Relaxed point defects in Pr2SiO4Te (Pbcm)

Each is one defect in a periodic cell, named by the atoms that it adds and removes. Nearby atoms may have rearranged, and its site needn't be the most stable one. Unless it was free, the lattice is the bulk crystal's, which may come from another functional.

O in place of one Si atom (O33Pr16Si7Te8, charge +2), loosely relaxed in r2SCAN:
64
Lattice="6.3732 -7.2942 0 -6.3732 -7.2942 0 0 0 -11.302" pbc="T T T"
Si 0.796 -5.452 -11.28
Pr 4.104 -5.419 -11.278
Pr -3.883 -9.138 -11.172
Si -0.697 -9.114 -11.241
O -1.674 -3.065 -10.953
O -1.718 -10.325 -10.852
O 1.756 -6.705 -10.851
O -4.445 -6.682 -10.741
O 0.333 -9.01 -9.966
O -0.236 -5.308 -9.998
O 0.282 -1.644 -9.986
O -0.76 -12.753 -9.573
Te 2.675 -11.366 -8.572
Pr -5.818 -6.933 -8.6
Pr -0.789 -10.713 -8.454
Pr 0.619 -7.044 -8.461
Pr -0.527 -3.433 -8.511
Te 3.386 -8.64 -8.443
Te -2.616 -7.636 -8.439
Te 2.555 -4.253 -8.395
O 0.153 -1.652 -6.977
O -0.286 -12.607 -6.893
O 0.246 -8.98 -6.852
O -0.301 -5.295 -6.901
O 1.726 -6.695 -6.076
O -1.786 -10.37 -5.996
O -4.639 -6.733 -6.009
Pr -4.009 -9.14 -5.822
O -1.798 -3.078 -5.833
Si 0.748 -12.786 -5.628
Si -0.801 -9.131 -5.589
Pr -2.457 -5.516 -5.644
Si 0.737 -5.467 -5.624
Pr 3.918 -5.439 -5.587
Si -0.813 -1.784 -5.643
Pr 2.34 -9.06 -5.442
O 4.569 -7.814 -5.337
O 1.737 -11.551 -5.233
O -1.751 -7.861 -5.202
O 1.708 -4.225 -5.178
O -0.268 -12.96 -4.354
O 0.225 -1.918 -4.372
O 0.189 -9.341 -4.272
O -0.281 -5.648 -4.339
Te -2.458 -3.264 -3.054
Te -2.825 -9.879 -2.844
Pr -0.592 -7.542 -2.764
Pr 5.595 -7.488 -2.76
Te 2.521 -6.794 -2.836
Pr 0.713 -3.905 -2.784
Pr 0.585 -11.316 -2.681
Te -3.834 -7.2 -2.544
O -0.945 -12.639 -1.801
O 2.708 -10.973 -1.503
O -0.239 -5.592 -1.27
O 0.297 -1.954 -1.284
O 0.296 -9.359 -1.241
O -4.799 -5.728 -0.499
O -1.595 -7.832 -0.356
O 4.699 -7.838 -0.353
O 1.76 -4.202 -0.398
Pr 2.49 -8.957 -0.173
Pr -2.475 -5.438 -0.042
Si -0.705 -1.817 -0.001

O in place of one Si atom (O33Pr16Si7Te8, charge -2), loosely relaxed in r2SCAN:
64
Lattice="6.3732 -7.2942 0 -6.3732 -7.2942 0 0 0 -11.302" pbc="T T T"
Si 0.737 -5.454 -11.267
Pr 4.083 -5.457 -11.265
Si -0.687 -1.822 -11.295
Si -0.723 -9.118 -11.246
Pr 2.492 -9.029 -11.204
O -1.748 -10.324 -10.868
O 1.697 -6.711 -10.853
O -4.624 -6.643 -10.879
O -1.633 -3.07 -10.871
O 0.28 -8.953 -9.954
O -0.28 -5.305 -9.974
O 0.331 -1.627 -10.018
O -0.733 -12.649 -9.639
Pr -5.774 -6.842 -8.635
Te 2.537 -11.454 -8.538
Pr -0.805 -10.69 -8.467
Te -2.6 -7.835 -8.468
Pr -0.719 -3.335 -8.481
Te 3.732 -7.916 -8.373
Pr 0.67 -7.001 -8.442
Te 2.471 -4.163 -8.383
O -0.329 -12.591 -6.889
O 0.265 -8.992 -6.887
O -0.34 -5.309 -6.905
O 0.224 -1.677 -6.937
O -4.692 -6.732 -6.059
O -1.76 -10.393 -6.026
O 1.654 -6.733 -6.049
O -1.749 -3.089 -5.918
Pr -3.956 -9.131 -5.706
Pr -2.514 -5.538 -5.675
Si 0.719 -12.772 -5.638
Si -0.761 -9.17 -5.611
Pr 2.384 -9.149 -5.626
Si 0.687 -5.492 -5.621
Pr 3.895 -5.493 -5.623
Si -0.759 -1.816 -5.632
O 1.727 -11.543 -5.289
O -1.719 -7.901 -5.239
O 4.635 -7.872 -5.218
O 1.675 -4.265 -5.192
O -0.292 -12.944 -4.361
O 0.267 -2.011 -4.358
O 0.241 -9.349 -4.315
O -0.324 -5.669 -4.336
Te -2.412 -3.211 -3.07
Te -2.637 -10.341 -2.86
Pr -0.713 -7.65 -2.805
Pr 5.61 -7.548 -2.788
Te 2.472 -6.91 -2.828
Te -3.786 -6.776 -2.847
Pr 0.78 -3.984 -2.789
Pr 0.641 -11.468 -2.523
O -0.794 -12.887 -1.648
O 2.793 -10.808 -1.467
O -0.272 -5.617 -1.268
O 0.309 -1.969 -1.294
O 0.313 -9.383 -1.188
O -1.66 -7.87 -0.417
O 4.657 -7.914 -0.385
O 1.705 -4.205 -0.379
O 1.566 -12.609 -0.208
Pr -3.887 -9.072 -0.042
Pr -2.547 -5.446 -0.022

O in place of one Si atom (O33Pr16Si7Te8, charge -4), loosely relaxed in r2SCAN:
64
Lattice="6.3732 -7.2942 0 -6.3732 -7.2942 0 0 0 -11.302" pbc="T T T"
Si 0.643 -5.506 -11.28
Pr 4.049 -5.544 -11.252
Pr -2.979 -5.391 -11.292
Pr 2.395 -9.22 -11.248
Pr -3.914 -9.114 -11.213
Si -0.775 -9.091 -11.229
O -1.716 -10.372 -10.875
O 1.605 -6.76 -10.866
O -1.733 -3.138 -10.894
O -4.506 -6.991 -10.712
O -0.34 -5.328 -9.968
O 0.226 -1.76 -10.013
O 0.23 -8.952 -9.935
O -0.763 -12.727 -9.624
Pr -5.724 -6.927 -8.734
Pr -0.739 -10.748 -8.499
Pr 0.659 -7.018 -8.48
Pr -0.76 -3.386 -8.498
Te 2.551 -11.546 -8.363
Te 3.696 -7.948 -8.445
Te 2.488 -4.174 -8.406
Te -2.527 -7.9 -8.343
O 0.295 -1.63 -7.03
O -0.288 -12.629 -6.865
O 0.286 -8.999 -6.863
O -0.312 -5.34 -6.906
O 1.705 -6.74 -6.077
O -1.644 -3.043 -6.073
O -1.709 -10.421 -5.989
O -4.654 -6.75 -5.945
Pr -3.916 -9.159 -5.73
Pr 2.418 -9.148 -5.666
Pr -2.494 -5.55 -5.651
Si -0.686 -1.759 -5.723
Si 0.741 -12.778 -5.592
Si -0.734 -9.174 -5.58
Si 0.725 -5.516 -5.636
Pr 3.946 -5.492 -5.609
O 1.74 -11.533 -5.262
O 4.696 -7.83 -5.31
O -1.729 -7.929 -5.179
O 1.698 -4.276 -5.208
O 0.336 -1.961 -4.444
O -0.289 -12.925 -4.322
O 0.271 -9.308 -4.289
O -0.271 -5.71 -4.348
Te -2.251 -3.176 -3.319
Te 2.529 -6.92 -2.857
Te -2.635 -10.343 -2.827
Pr -0.764 -7.607 -2.764
Pr 5.671 -7.539 -2.776
Te -3.832 -6.678 -2.787
Pr 0.806 -4.021 -2.772
Pr 0.633 -11.346 -2.337
O 2.937 -10.709 -1.795
O -0.72 -12.935 -1.541
O -0.331 -5.641 -1.305
O 0.278 -2.048 -1.297
O 0.229 -9.192 -1.23
O 4.635 -7.983 -0.438
O -1.763 -7.878 -0.351
O 1.652 -4.282 -0.387
O 1.51 -11.347 -0.09
Si -0.757 -1.912 -0.02

O in place of one Si atom (O33Pr16Si7Te8, charge -6), loosely relaxed in r2SCAN:
64
Lattice="6.3732 -7.2942 0 -6.3732 -7.2942 0 0 0 -11.302" pbc="T T T"
Pr -3.858 -9.136 -11.28
Si -0.7 -9.091 -11.278
Si -0.693 -1.569 -11.26
Pr 2.499 -9.236 -11.236
Pr 4.289 -5.686 -11.176
O -1.682 -10.327 -10.927
O 1.666 -6.717 -10.889
O -1.646 -2.876 -10.772
O 5.87 -7.313 -10.742
O -4.204 -6.954 -10.744
O 0.291 -8.934 -9.973
O -0.292 -5.289 -10.028
O 0.533 -1.985 -9.99
O -0.549 -12.409 -9.611
Pr -5.661 -6.875 -8.897
Te 2.615 -11.479 -8.495
Pr 0.705 -6.957 -8.489
Pr -0.666 -3.309 -8.544
Pr -0.724 -10.611 -8.425
Te 3.715 -7.875 -8.407
Te 2.585 -4.167 -8.406
Te -2.455 -7.832 -8.309
O 0.325 -1.567 -6.985
O -0.275 -12.587 -6.904
O -0.295 -5.271 -6.934
O 0.373 -8.927 -6.826
O 1.702 -6.651 -6.092
O -1.658 -2.99 -6.122
O -1.662 -10.336 -5.989
O -4.577 -6.664 -5.969
Si 0.765 -12.733 -5.659
Pr -3.891 -9.033 -5.682
Si 0.735 -5.415 -5.654
Pr 3.954 -5.412 -5.65
Si -0.689 -1.742 -5.709
Si -0.685 -9.097 -5.576
Pr 2.486 -9.063 -5.55
Pr -2.46 -5.377 -5.614
O 1.732 -11.46 -5.316
O 4.692 -7.806 -5.285
O 1.689 -4.155 -5.264
O -1.64 -7.834 -5.169
O -0.257 -12.897 -4.388
O -0.289 -5.58 -4.376
O 0.335 -1.906 -4.429
O 0.307 -9.279 -4.277
Te 2.49 -6.711 -2.995
Te -2.472 -3.218 -3.042
Te -2.646 -10.297 -2.909
Pr -0.7 -7.573 -2.785
Pr 5.582 -7.555 -2.817
Te -3.807 -6.721 -2.846
Pr 0.694 -3.866 -2.784
Pr 0.695 -11.36 -2.532
O -0.699 -12.861 -1.668
O 0.31 -9.246 -1.268
O -0.3 -5.614 -1.316
O 0.299 -1.885 -1.299
O 4.317 -8.158 -0.87
O 1.979 -11.341 -0.59
O 1.67 -4.224 -0.475
O -1.623 -7.837 -0.418
Pr -2.675 -5.464 -0.028
Si 0.728 -5.461 -0.022

O in place of one Si atom (O33Pr16Si7Te8, charge +1, atomic moments summing to 0.6 μB), loosely relaxed in r2SCAN:
64
Lattice="6.3732 -7.2942 0 -6.3732 -7.2942 0 0 0 -11.302" pbc="T T T"
Si 0.772 -5.44 -11.28
Pr 4.108 -5.439 -11.268
Pr -3.885 -9.165 -11.155
Si -0.687 -9.11 -11.245
O -1.706 -10.325 -10.87
O 1.715 -6.706 -10.871
O -1.691 -3.049 -10.924
O -4.443 -6.739 -10.776
O 0.34 -8.995 -9.965
O -0.251 -5.279 -9.991
O 0.287 -1.654 -9.996
O -0.702 -12.696 -9.622
Te 2.568 -11.368 -8.568
Pr -5.808 -6.911 -8.623
Pr -0.775 -10.694 -8.463
Pr 0.644 -7.02 -8.462
Pr -0.642 -3.374 -8.499
Te 3.609 -8.171 -8.419
Te -2.586 -7.714 -8.427
Te 2.533 -4.207 -8.401
O -0.294 -12.63 -6.899
O 0.251 -8.988 -6.856
O -0.32 -5.284 -6.911
O 0.169 -1.678 -6.944
O 1.679 -6.708 -6.066
O -1.769 -10.395 -5.982
O -4.648 -6.755 -5.99
O -1.794 -3.091 -5.85
Pr -4 -9.173 -5.833
Pr -2.474 -5.541 -5.681
Pr 3.903 -5.512 -5.66
Si 0.737 -12.801 -5.63
Si -0.791 -9.145 -5.588
Si 0.711 -5.464 -5.629
Si -0.797 -1.812 -5.614
Pr 2.358 -9.106 -5.541
O 1.731 -11.569 -5.239
O -1.741 -7.872 -5.201
O 4.591 -7.857 -5.238
O 1.705 -4.238 -5.196
O -0.283 -12.957 -4.359
O 0.21 -9.344 -4.278
O -0.308 -5.636 -4.344
O 0.241 -1.96 -4.347
Te -2.481 -3.275 -3.035
Te -2.813 -9.897 -2.848
Pr -0.578 -7.537 -2.764
Pr 5.572 -7.49 -2.77
Te 2.513 -6.773 -2.846
Pr 0.715 -3.918 -2.788
Pr 0.589 -11.314 -2.68
Te -3.836 -7.202 -2.542
O -0.929 -12.639 -1.79
O 2.711 -10.961 -1.467
O -0.268 -5.573 -1.268
O 0.285 -1.98 -1.29
O 0.315 -9.357 -1.235
O -4.793 -5.772 -0.527
O -1.58 -7.826 -0.36
O 4.701 -7.847 -0.383
O 1.755 -4.207 -0.402
Pr 2.497 -8.983 -0.051
Pr -2.492 -5.454 -0.003
Si -0.705 -1.819 -0.003

O in place of one Si atom (O33Pr16Si7Te8, charge -1, atomic moments summing to 0.6 μB), loosely relaxed in r2SCAN:
64
Lattice="6.3732 -7.2942 0 -6.3732 -7.2942 0 0 0 -11.302" pbc="T T T"
Pr -2.521 -5.48 -11.282
Si 0.753 -5.447 -11.267
Si -0.693 -1.815 -11.293
Pr -3.892 -9.119 -11.242
Si -0.709 -9.112 -11.246
Pr 2.499 -9.034 -11.206
Pr 4.093 -5.461 -11.236
O -1.726 -10.326 -10.876
O -4.601 -6.723 -10.881
O 1.704 -6.71 -10.857
O -1.657 -3.054 -10.88
O 0.303 -8.961 -9.957
O -0.261 -5.289 -9.972
O 0.308 -1.638 -10
O -0.696 -12.646 -9.646
Te 2.516 -11.465 -8.556
Pr -5.773 -6.855 -8.634
Pr -0.783 -10.684 -8.468
Te -2.579 -7.815 -8.453
Pr -0.731 -3.336 -8.483
Te 3.728 -7.888 -8.362
Pr 0.67 -6.998 -8.444
Te 2.49 -4.139 -8.405
O -0.313 -12.602 -6.9
O 0.268 -9.008 -6.87
O -0.332 -5.294 -6.909
O 0.197 -1.692 -6.932
O -4.688 -6.755 -6.052
O 1.647 -6.729 -6.059
O -1.76 -10.411 -5.998
O -1.772 -3.102 -5.888
Pr -3.974 -9.172 -5.794
Pr -2.502 -5.57 -5.696
Pr 3.894 -5.541 -5.707
Si 0.723 -12.792 -5.643
Si -0.765 -9.179 -5.596
Pr 2.381 -9.166 -5.633
Si 0.694 -5.477 -5.624
Si -0.775 -1.827 -5.618
O 1.738 -11.575 -5.268
O -1.707 -7.9 -5.227
O 4.614 -7.884 -5.207
O 1.695 -4.257 -5.201
O -0.297 -12.952 -4.37
O 0.24 -9.371 -4.295
O -0.321 -5.647 -4.339
O 0.255 -2 -4.348
Te -2.454 -3.242 -3.046
Te -2.737 -10.094 -2.843
Pr -0.626 -7.599 -2.789
Pr 5.588 -7.517 -2.781
Te -3.781 -6.915 -2.786
Te 2.505 -6.814 -2.843
Pr 0.743 -3.947 -2.786
Pr 0.615 -11.403 -2.59
O -0.869 -12.77 -1.71
O 2.747 -10.863 -1.443
O -0.271 -5.599 -1.261
O 0.302 -1.962 -1.287
O 0.319 -9.372 -1.203
O -1.631 -7.851 -0.395
O 4.67 -7.886 -0.384
O 1.727 -4.204 -0.387
O 1.59 -12.76 -0.31

O in place of one Si atom (O33Pr16Si7Te8, charge -5, atomic moments summing to 0.6 μB), relaxed in r2SCAN:
64
Lattice="6.3732 -7.2942 0 -6.3732 -7.2942 0 0 0 -11.302" pbc="T T T"
Si -0.698 -9.047 -11.269
Pr -2.667 -5.469 -11.269
Si -0.72 -1.589 -11.291
Pr -3.864 -9.165 -11.202
Pr 2.49 -9.24 -11.218
Pr 4.238 -5.647 -11.181
O -1.667 -10.3 -10.933
O 1.701 -6.704 -10.879
O -4.241 -6.966 -10.785
O -1.664 -2.888 -10.771
O 5.756 -7.335 -10.747
O 0.294 -8.91 -9.959
O -0.267 -5.278 -10.018
O 0.501 -1.972 -10.004
O -0.583 -12.411 -9.618
Pr -5.691 -6.877 -8.942
Pr -0.676 -3.299 -8.55
Te 2.587 -11.477 -8.496
Pr 0.723 -6.952 -8.487
Pr -0.706 -10.607 -8.437
Te 2.584 -4.146 -8.421
Te 3.716 -7.862 -8.349
Te -2.452 -7.779 -8.331
O 0.303 -1.597 -6.972
O -0.25 -12.619 -6.921
O -0.265 -5.261 -6.948
O 0.365 -8.946 -6.826
O 1.705 -6.664 -6.098
O -1.671 -3.025 -6.099
O -1.667 -10.357 -5.981
O -4.584 -6.708 -5.941
Pr -3.91 -9.099 -5.777
Si 0.777 -12.754 -5.657
Pr 3.975 -5.492 -5.732
Pr -2.437 -5.447 -5.708
Si 0.756 -5.414 -5.658
Si -0.695 -1.784 -5.687
Si -0.687 -9.116 -5.568
Pr 2.466 -9.128 -5.569
O 1.757 -11.486 -5.345
O 1.737 -4.173 -5.274
O 4.676 -7.865 -5.233
O -1.631 -7.842 -5.19
O -0.255 -12.886 -4.388
O -0.27 -5.571 -4.385
O 0.324 -1.942 -4.402
O 0.305 -9.298 -4.266
Te 2.52 -6.667 -2.983
Te -2.505 -3.392 -2.987
Te -2.711 -10.066 -2.864
Pr -0.644 -7.525 -2.784
Pr 5.601 -7.518 -2.817
Te -3.658 -6.533 -2.843
Pr 0.726 -3.865 -2.768
Pr 0.623 -11.301 -2.481
O -0.75 -12.828 -1.68
O 0.317 -9.197 -1.258
O -0.263 -5.601 -1.309
O 0.312 -1.872 -1.305
O 4.306 -8.251 -0.978
O 1.953 -11.327 -0.565
O 1.712 -4.222 -0.459
O -1.621 -7.791 -0.39
Si 0.753 -5.451 -0.011

Te in place of one Pr atom (O32Pr15Si8Te9, charge +1), loosely relaxed in r2SCAN:
64
Lattice="6.3732 -7.2942 0 -6.3732 -7.2942 0 0 0 -11.302" pbc="T T T"
Si 0.702 -12.724 -11.29
Si -0.789 -9.098 -11.299
O -1.748 -3.099 -10.971
O -1.799 -10.322 -10.905
O 1.719 -6.735 -10.915
O -4.654 -6.642 -10.783
O -0.328 -12.491 -10.053
O 0.353 -1.844 -10.109
O 0.194 -8.933 -9.99
O -0.29 -5.338 -10.024
Te 2.569 -11.212 -8.479
Pr -0.753 -10.703 -8.476
Te 3.599 -8.301 -8.474
Te -2.609 -7.855 -8.478
Pr 0.72 -7.033 -8.477
Te -5.015 -6.637 -8.481
Te 2.68 -4.445 -8.478
Pr -0.501 -3.35 -8.477
O 0.192 -8.932 -6.964
O -0.327 -12.491 -6.899
O -0.289 -5.338 -6.93
O 0.352 -1.845 -6.844
O -4.65 -6.642 -6.164
O -1.802 -10.32 -6.049
O 1.72 -6.735 -6.036
O -1.75 -3.1 -5.978
Si 0.704 -12.726 -5.663
Si -0.79 -9.097 -5.654
Pr -3.96 -9.107 -5.579
Si 0.734 -5.493 -5.646
Pr 3.916 -5.431 -5.573
Si -0.733 -1.872 -5.624
Pr 2.438 -9.064 -5.534
Pr -2.439 -5.378 -5.539
O 4.68 -7.883 -5.272
O 1.7 -11.511 -5.214
O -1.747 -7.84 -5.237
O 1.702 -4.24 -5.238
O -0.276 -12.953 -4.355
O 0.238 -9.282 -4.372
O -0.285 -5.645 -4.35
O 0.26 -1.999 -4.297
Pr 0.695 -11.261 -2.827
Te -2.572 -10.445 -2.826
Pr -0.746 -7.618 -2.826
Pr 5.636 -7.622 -2.826
Te -3.841 -6.784 -2.823
Te 2.542 -6.812 -2.826
Pr 0.716 -3.97 -2.826
Te -2.581 -3.155 -2.825
O 0.262 -1.997 -1.352
O -0.276 -12.952 -1.296
O 0.239 -9.281 -1.28
O -0.285 -5.644 -1.301
O 1.699 -11.512 -0.438
O 4.681 -7.883 -0.379
O -1.745 -7.84 -0.414
O 1.702 -4.241 -0.415
Pr -3.96 -9.111 -0.072
Pr 2.438 -9.064 -0.115
Pr -2.438 -5.379 -0.113
Pr 3.916 -5.431 -0.078
Si 0.734 -5.494 -0.005
Si -0.732 -1.871 -0.026

Te in place of one Pr atom (O32Pr15Si8Te9, charge +3), relaxed in r2SCAN:
64
Lattice="6.3732 -7.2942 0 -6.3732 -7.2942 0 0 0 -11.302" pbc="T T T"
Si -0.744 -9.126 -11.301
Pr -3.918 -9.345 -11.216
Pr 2.47 -9.198 -11.22
Pr 3.902 -5.609 -11.244
O -4.552 -6.661 -10.97
O -1.648 -10.445 -10.934
O 1.723 -6.758 -10.87
O -1.663 -3.007 -10.829
Te -2.579 -5.911 -10.694
O -0.284 -12.735 -10.007
O 0.252 -8.952 -9.995
O -0.305 -5.394 -10.029
O 0.336 -1.595 -10.034
Te 2.623 -11.576 -8.611
Te -2.559 -7.795 -8.584
Pr -0.686 -10.696 -8.52
Pr 0.789 -7 -8.479
Te 2.586 -4.097 -8.496
Pr -0.675 -3.344 -8.546
Te 3.809 -7.859 -8.447
Pr -5.757 -7.047 -8.408
O 0.272 -8.971 -6.993
O -0.254 -5.304 -6.99
O -0.259 -12.63 -6.938
O 0.284 -1.711 -6.935
O -1.725 -10.365 -6.12
O 1.717 -6.718 -6.09
O -1.749 -3.087 -6.055
O -4.65 -6.755 -5.958
Pr -2.427 -5.502 -5.794
Pr -3.944 -9.221 -5.701
Si -0.762 -9.108 -5.705
Si 0.747 -5.466 -5.682
Pr 3.93 -5.521 -5.699
Si 0.77 -12.75 -5.639
Pr 2.43 -9.09 -5.613
Si -0.746 -1.864 -5.648
O 1.758 -11.48 -5.411
O -1.782 -7.868 -5.368
O 4.694 -7.887 -5.228
O 1.757 -4.258 -5.242
O 0.233 -9.245 -4.399
O -0.284 -5.61 -4.407
O -0.246 -12.879 -4.34
O 0.275 -2.021 -4.349
Pr 5.72 -7.548 -2.852
Te 2.653 -6.906 -2.868
Pr 0.456 -11.105 -2.758
Te 3.572 -10.365 -2.782
Te -2.716 -10.11 -2.847
Pr -0.678 -7.515 -2.84
Pr 0.726 -3.972 -2.813
Te -3.347 -5.808 -2.665
O -0.167 -5.715 -1.381
O -0.274 -12.99 -1.312
O 0.255 -9.157 -1.3
O 0.313 -1.97 -1.31
O 4.675 -7.875 -0.458
O 1.473 -11.363 -0.364
O -1.829 -7.937 -0.384
O 1.724 -4.298 -0.41
Si 0.717 -12.732 -0.019
Si 0.718 -5.546 -0.035
Si -0.708 -1.796 -0.011

Te in place of one Pr atom (O32Pr15Si8Te9, charge -1), loosely relaxed in r2SCAN:
64
Lattice="6.3732 -7.2942 0 -6.3732 -7.2942 0 0 0 -11.302" pbc="T T T"
Pr 2.531 -9.274 -11.269
Pr 3.852 -5.567 -11.295
Si -0.651 -1.76 -11.285
O -1.624 -10.479 -10.931
O 1.704 -6.764 -10.92
O -4.624 -6.552 -10.927
Te -2.724 -5.546 -10.948
O -1.577 -2.971 -10.761
O -0.37 -12.736 -9.99
O 0.298 -8.999 -10.03
O -0.156 -5.265 -9.953
O 0.407 -1.546 -10.029
Te -3.717 -4.297 -8.64
Pr -0.748 -10.653 -8.503
Te 3.784 -7.908 -8.451
Pr 0.71 -7.013 -8.511
Te 2.606 -4.271 -8.49
Pr -0.62 -3.346 -8.521
Te -2.631 -8.001 -8.406
Pr -5.661 -7.021 -8.436
O -0.272 -12.577 -6.977
O -0.304 -5.31 -6.952
O 0.314 -8.987 -6.942
O 0.317 -1.676 -6.934
O -4.666 -6.683 -6.071
O 1.693 -6.698 -6.063
O -1.729 -3.056 -6.079
O -1.686 -10.368 -6.027
Si 0.743 -12.714 -5.682
Si -0.714 -9.109 -5.653
Si 0.72 -5.449 -5.665
Si -0.727 -1.832 -5.665
Pr -3.897 -9.08 -5.583
Pr -2.45 -5.435 -5.615
Pr 3.913 -5.408 -5.63
Pr 2.473 -9 -5.524
O 1.745 -11.459 -5.396
O -1.689 -7.853 -5.263
O 4.717 -7.839 -5.272
O 1.698 -4.202 -5.277
O -0.272 -12.857 -4.395
O 0.291 -9.249 -4.35
O -0.298 -5.596 -4.373
O 0.274 -2.006 -4.366
Te -2.579 -10.418 -2.86
Pr 5.657 -7.61 -2.851
Te 2.597 -6.724 -2.895
Pr 0.671 -11.197 -2.796
Pr -0.762 -7.558 -2.763
Te -3.846 -6.711 -2.836
Pr 0.706 -3.965 -2.793
Te -2.604 -3.072 -2.842
O 0.363 -9.178 -1.357
O -0.37 -13.014 -1.319
O -0.216 -5.674 -1.329
O 0.343 -1.954 -1.285
O -1.728 -8.076 -0.512
O 1.23 -11.3 -0.405
O 4.683 -7.876 -0.424
O 1.73 -4.254 -0.415
Si -0.662 -9.211 -0.059
Si 0.592 -12.715 -0.022
Pr -3.813 -9.168 -0.02
Si 0.723 -5.499 -0.01

Te in place of one Pr atom (O32Pr15Si8Te9, charge -3), loosely relaxed in r2SCAN:
64
Lattice="6.3732 -7.2942 0 -6.3732 -7.2942 0 0 0 -11.302" pbc="T T T"
Si -0.757 -9.073 -11.287
Pr 2.422 -9.129 -11.287
Pr 3.949 -5.455 -11.293
O -4.636 -6.71 -11.221
Pr -4.024 -9.094 -11.121
O -1.906 -3.141 -11.083
O -1.756 -10.284 -10.861
O 1.719 -6.687 -10.906
O 0.157 -2.084 -10.182
O -0.332 -12.499 -10.128
O 0.29 -8.925 -10.011
O -0.237 -5.252 -10.019
Te 2.542 -11.379 -8.48
Pr -0.615 -10.743 -8.477
Te 3.887 -7.765 -8.476
Te -4.839 -7.689 -8.478
Te -2.188 -7.433 -8.482
Pr 0.879 -6.946 -8.478
Te 2.653 -4.17 -8.478
Pr -0.804 -3.355 -8.479
O 0.29 -8.92 -6.946
O -0.24 -5.253 -6.936
O -0.333 -12.499 -6.827
O 0.155 -2.082 -6.773
O -1.757 -10.281 -6.098
O 1.719 -6.685 -6.049
O -1.909 -3.141 -5.869
Pr -4.025 -9.094 -5.833
Si -0.758 -9.07 -5.672
Pr 2.422 -9.125 -5.663
O -4.633 -6.706 -5.732
Pr 3.948 -5.452 -5.659
Si 0.711 -12.761 -5.618
Pr -2.507 -5.487 -5.627
Si 0.747 -5.433 -5.644
Si -0.835 -1.961 -5.517
O 1.66 -11.477 -5.223
O 4.662 -7.906 -5.221
O -1.697 -7.815 -5.244
O 1.742 -4.208 -5.235
O 0.263 -9.239 -4.378
O -0.271 -5.59 -4.355
O -0.316 -12.907 -4.308
O 0.241 -2.02 -4.264
Pr 0.691 -11.209 -2.826
Te -2.558 -10.332 -2.83
Te 3.708 -10.259 -2.825
Pr -0.738 -7.564 -2.827
Pr 5.663 -7.564 -2.826
Te 2.581 -6.685 -2.828
Te -3.712 -6.595 -2.827
Pr 0.787 -3.929 -2.827
O 0.243 -2.02 -1.39
O -0.317 -12.907 -1.346
O 0.266 -9.24 -1.278
O -0.27 -5.59 -1.298
O 1.66 -11.479 -0.432
O 4.664 -7.907 -0.431
O -1.694 -7.817 -0.416
O 1.743 -4.21 -0.421
Si -0.832 -1.961 -0.136
Si 0.711 -12.762 -0.035
Pr -2.505 -5.488 -0.029
Si 0.748 -5.434 -0.009

Te in place of one Pr atom (O32Pr15Si8Te9, charge -5), loosely relaxed in r2SCAN:
64
Lattice="6.3732 -7.2942 0 -6.3732 -7.2942 0 0 0 -11.302" pbc="T T T"
Te -3.334 -5.482 -11.288
Pr 2.723 -9.415 -11.184
Si -0.409 -1.45 -11.174
O -5.728 -7.234 -11.082
O 1.723 -6.723 -10.903
O -1.726 -10.43 -10.847
O -1.435 -2.722 -10.736
O 0.381 -9.009 -10.02
O -0.18 -5.304 -9.954
O -0.399 -12.658 -9.907
O 0.608 -1.829 -9.817
Pr 0.733 -7.026 -8.579
Pr -0.665 -3.384 -8.603
Pr -0.731 -10.641 -8.531
Pr -5.63 -7.002 -8.526
Te -2.564 -7.874 -8.435
Te 3.857 -7.802 -8.43
Te 2.627 -4.295 -8.408
Te 2.496 -11.243 -8.236
O 0.279 -8.923 -6.959
O -0.308 -12.6 -6.93
O -0.291 -5.367 -6.944
O 0.32 -1.678 -6.915
O -4.676 -6.693 -6.129
O -1.682 -10.352 -6.041
O 1.705 -6.735 -6.032
O -1.666 -3.115 -6.031
Si 0.714 -12.774 -5.652
Pr 2.476 -9.154 -5.684
Si -0.708 -9.098 -5.659
Si 0.731 -5.479 -5.653
Pr 3.907 -5.478 -5.654
Pr -3.901 -9.099 -5.616
Pr -2.448 -5.477 -5.65
Si -0.708 -1.86 -5.647
O 4.689 -7.901 -5.263
O -1.668 -7.845 -5.271
O 1.705 -4.222 -5.275
O 1.694 -11.558 -5.176
O -0.31 -12.949 -4.377
O 0.319 -9.278 -4.388
O -0.291 -5.594 -4.363
O 0.279 -2.032 -4.345
Te -3.872 -7.008 -3.078
Te -2.516 -10.444 -2.873
Te 2.618 -6.673 -2.901
Te -2.572 -3.082 -2.872
Pr 0.747 -11.245 -2.779
Pr 5.644 -7.612 -2.776
Pr -0.669 -7.577 -2.706
Pr 0.727 -3.93 -2.721
O 0.607 -9.124 -1.489
O -0.402 -12.883 -1.398
O -0.184 -5.662 -1.354
O 0.38 -1.949 -1.284
O -1.434 -8.231 -0.57
O 4.644 -7.818 -0.459
O 1.718 -4.247 -0.409
O 0.647 -11.016 -0.229
Si -0.41 -9.505 -0.131
Pr -3.648 -8.815 -0.13
Si 0.561 -12.774 -0.002
Si 0.708 -5.486 -0.004
Pr 3.831 -5.473 -0.009
